Relaxed structures: Fm-3m Au(110) on P6/mmm YSi2(10-10)

4 cells of Au(110) on 3 of YSi2(10-10), with [001] along [1-210]; the film is strained by +2.5% and −1.1% in the plane and −0.8% along its normal. The learned potential PET-MAD placed the film on the substrate, for up to three pairs of terminations. DFT then relaxed up to 6 Å on each side of the interface, with the rest of the substrate held and the rest of the film rigid, and the same atoms of each slab alone.

The interface (Au32Si24Y12), relaxed in r2SCAN+rVV10:
68
Lattice="0 4.0667 0 -11.926 0 0 0 0 38.4" pbc="T T F"
Si -9.938 4.065 7.051
Si -5.963 4.065 7.051
Si -1.988 4.065 7.051
Y -7.95 2.034 8.136
Y -3.975 2.034 8.136
Y 0.001 2.034 8.136
Si -9.937 4.065 9.328
Si -5.961 4.065 9.328
Si -1.986 4.065 9.328
Si -9.937 2.03 10.53
Si -5.962 2.03 10.53
Si -1.987 2.03 10.53
Y -7.952 4.066 11.731
Y -3.976 4.066 11.731
Y -0.001 4.066 11.731
Si -9.938 2.033 12.846
Si -5.963 2.033 12.846
Si -1.988 2.033 12.846
Si -9.938 0 14.02
Si -5.963 0 14.02
Si -1.988 0 14.02
Y -7.959 2.029 15.151
Y -3.967 2.031 15.151
Y 0 2.032 15.167
Si -9.941 4.06 16.341
Si -5.963 4.059 16.309
Si -1.986 4.061 16.341
Si -5.963 2.024 17.535
Si -9.914 2.024 17.625
Si -2.012 2.024 17.622
Y -7.896 4.055 18.528
Y -4.03 4.055 18.527
Y -0.001 4.057 18.558
Si -5.962 2.02 19.849
Si -9.597 2.02 20.01
Si -2.329 2.02 20.006
Au -0.001 2.023 20.729
Au -5.961 4.053 21.174
Au -9.133 4.053 21.328
Au -2.787 4.053 21.327
Au -7.442 2.019 22.645
Au -4.482 2.019 22.645
Au -10.378 2.018 22.953
Au -1.546 2.019 22.955
Au -5.963 4.052 24.136
Au -8.846 4.052 24.245
Au -3.08 4.052 24.245
Au 0.001 4.052 24.197
Au -10.43 2.019 25.713
Au -7.417 2.019 25.653
Au -4.509 2.019 25.653
Au -1.496 2.019 25.714
Au -8.944 4.052 27.119
Au -5.963 4.052 27.119
Au -2.982 4.052 27.119
Au 0 4.052 27.119
Au -10.433 2.016 28.52
Au -7.452 2.016 28.52
Au -4.47 2.016 28.52
Au -1.489 2.016 28.52
Au -11.924 4.048 30.094
Au -8.942 4.048 30.094
Au -5.961 4.048 30.094
Au -2.979 4.048 30.094
Au -10.432 2.014 31.338
Au -7.45 2.014 31.338
Au -4.469 2.014 31.338
Au -1.488 2.014 31.338

The strained slab of Fm-3m Au(110) alone (Au32), relaxed in r2SCAN+rVV10:
32
Lattice="0 4.0667 0 -11.926 0 0 0 0 23.04" pbc="T T F"
Au -11.925 4.048 6.568
Au -8.952 4.048 6.569
Au -5.969 4.048 6.57
Au -2.979 4.048 6.568
Au -10.438 2.015 7.818
Au -7.458 2.015 7.811
Au -4.474 2.015 7.805
Au -1.492 2.015 7.812
Au -5.962 4.049 9.382
Au -2.985 4.048 9.381
Au -8.944 4.051 9.384
Au -0.004 4.051 9.383
Au -10.437 2.018 10.768
Au -7.454 2.018 10.766
Au -4.474 2.016 10.766
Au -1.494 2.017 10.767
Au -8.947 4.051 12.256
Au -5.965 4.051 12.256
Au -2.984 4.051 12.256
Au -0.002 4.051 12.256
Au -10.436 2.015 13.657
Au -7.454 2.015 13.657
Au -4.473 2.015 13.657
Au -1.491 2.015 13.657
Au -8.945 4.047 15.231
Au -5.963 4.047 15.231
Au -2.982 4.047 15.231
Au 0 4.047 15.231
Au -10.434 2.013 16.476
Au -7.453 2.013 16.476
Au -4.471 2.013 16.476
Au -1.49 2.013 16.476
